Relaxed crystal structures

Zr4AlPb2N2 (R3m), relaxed in r2SCAN:
{"group": "R3m", "cell": {"a": 3.294, "c": 56.297}, "sites": [["Al", "3a", 0, 0, 0], ["Zr", "3a", 0, 0, 0.7075], ["Zr", "3a", 0, 0, 0.6259], ["Zr", "3a", 0, 0, 0.0853], ["Zr", "3a", 0, 0, 0.9147], ["N", "3a", 0, 0, 0.3968], ["N", "3a", 0, 0, 0.2699], ["Pb", "3a", 0, 0, 0.7997], ["Pb", "3a", 0, 0, 0.5335]]}

Zr4Tl2AlN2 (R3m), relaxed in r2SCAN:
{"group": "R3m", "cell": {"a": 3.289, "c": 52.275}, "sites": [["Al", "3a", 0, 0, 0], ["Zr", "3a", 0, 0, 0.7109], ["Zr", "3a", 0, 0, 0.6227], ["Zr", "3a", 0, 0, 0.0921], ["Zr", "3a", 0, 0, 0.9079], ["N", "3a", 0, 0, 0.4016], ["N", "3a", 0, 0, 0.2653], ["Tl", "3a", 0, 0, 0.8076], ["Tl", "3a", 0, 0, 0.5264]]}

Ti4Hg2AlN2 (R3m), relaxed in r2SCAN:
{"group": "R3m", "cell": {"a": 3.05, "c": 48.389}, "sites": [["Al", "3a", 0, 0, 0], ["Ti", "3a", 0, 0, 0.7124], ["Ti", "3a", 0, 0, 0.6208], ["Ti", "3a", 0, 0, 0.0921], ["Ti", "3a", 0, 0, 0.9078], ["N", "3a", 0, 0, 0.4029], ["N", "3a", 0, 0, 0.2637], ["Hg", "3a", 0, 0, 0.8065], ["Hg", "3a", 0, 0, 0.5265]]}

Ti4AlSn2N2 (P-6m2), relaxed in r2SCAN:
{"group": "P-6m2", "cell": {"a": 3.067, "c": 16.595}, "sites": [["Al", "1a", 0, 0, 0], ["Ti", "2i", "2/3", "1/3", 0.1335], ["N", "2h", "1/3", "2/3", 0.2013], ["Ti", "2g", 0, 0, 0.2702], ["Sn", "2i", "2/3", "1/3", 0.4098]]}

Ti6Al2Sn2N3 (R-3m), relaxed in r2SCAN:
{"group": "R-3m", "cell": {"a": 3.036, "c": 70.556}, "sites": [["N", "3a", 0, 0, 0], ["Ti", "6c", 0, 0, 0.3495], ["Al", "6c", 0, 0, 0.7144], ["Ti", "6c", 0, 0, 0.4125], ["N", "6c", 0, 0, 0.0954], ["Ti", "6c", 0, 0, 0.7784], ["Sn", "6c", 0, 0, 0.4784]]}

Ti3AlSnB3 (P-6m2), relaxed in r2SCAN:
{"group": "P-6m2", "cell": {"a": 3.05, "c": 26.042}, "sites": [["B", "1c", "1/3", "2/3", 0], ["B", "1e", "2/3", "1/3", 0], ["Ti", "2g", 0, 0, 0.0595], ["Al", "2h", "1/3", "2/3", 0.1462], ["Ti", "2g", 0, 0, 0.2327], ["B", "2h", "1/3", "2/3", 0.2921], ["B", "2i", "2/3", "1/3", 0.292], ["Ti", "2g", 0, 0, 0.3515], ["Sn", "2h", "1/3", "2/3", 0.4418]]}

Ti3AlSnB3 (P-6m2), relaxed in PBEsol:
{"group": "P-6m2", "cell": {"a": 3.038, "c": 25.826}, "sites": [["B", "1c", "1/3", "2/3", 0], ["B", "1e", "2/3", "1/3", 0], ["Ti", "2g", 0, 0, 0.0595], ["Al", "2h", "1/3", "2/3", 0.1463], ["Ti", "2g", 0, 0, 0.233], ["B", "2h", "1/3", "2/3", 0.2924], ["B", "2i", "2/3", "1/3", 0.2923], ["Ti", "2g", 0, 0, 0.3518], ["Sn", "2h", "1/3", "2/3", 0.442]]}

Ti3AlB3Sb (P-6m2), relaxed in r2SCAN:
{"group": "P-6m2", "cell": {"a": 3.053, "c": 27.409}, "sites": [["B", "1c", "1/3", "2/3", 0], ["B", "1e", "2/3", "1/3", 0], ["Ti", "2g", 0, 0, 0.0566], ["Al", "2h", "1/3", "2/3", 0.1389], ["Ti", "2g", 0, 0, 0.2209], ["B", "2h", "1/3", "2/3", 0.2772], ["B", "2i", "2/3", "1/3", 0.2773], ["Ti", "2g", 0, 0, 0.3339], ["Sb", "2h", "1/3", "2/3", 0.4201]]}

Ti7InAl2B8Sb (P3m1), relaxed in r2SCAN:
{"group": "P3m1", "cell": {"a": 3.041, "c": 29.714}, "sites": [["Ti", "1a", 0, 0, 0], ["Ti", "1a", 0, 0, 0.1063], ["Ti", "1a", 0, 0, 0.2574], ["Ti", "1a", 0, 0, 0.3617], ["Ti", "1a", 0, 0, 0.638], ["Ti", "1a", 0, 0, 0.7422], ["Ti", "1a", 0, 0, 0.8938], ["B", "1b", "1/3", "2/3", 0.0545], ["B", "1c", "2/3", "1/3", 0.0548], ["B", "1b", "1/3", "2/3", 0.3095], ["B", "1c", "2/3", "1/3", 0.3095], ["B", "1b", "1/3", "2/3", 0.6899], ["B", "1c", "2/3", "1/3", 0.69], ["B", "1b", "1/3", "2/3", 0.9455], ["B", "1c", "2/3", "1/3", 0.9452], ["Al", "1b", "1/3", "2/3", 0.1819], ["Al", "1b", "1/3", "2/3", 0.8181], ["Sb", "1b", "1/3", "2/3", 0.4413], ["In", "1b", "1/3", "2/3", 0.5563]]}

Ti4AlSnB3N (P-6m2), relaxed in r2SCAN:
{"group": "P-6m2", "cell": {"a": 3.037, "c": 30.731}, "sites": [["B", "1c", "1/3", "2/3", 0], ["B", "1e", "2/3", "1/3", 0], ["Ti", "2g", 0, 0, 0.0527], ["B", "2h", "1/3", "2/3", 0.1052], ["B", "2i", "2/3", "1/3", 0.1055], ["Ti", "2g", 0, 0, 0.1556], ["Al", "2h", "1/3", "2/3", 0.2283], ["Ti", "2g", 0, 0, 0.3011], ["N", "2i", "2/3", "1/3", 0.3378], ["Ti", "2h", "1/3", "2/3", 0.3757], ["Sn", "2g", 0, 0, 0.4514]]}
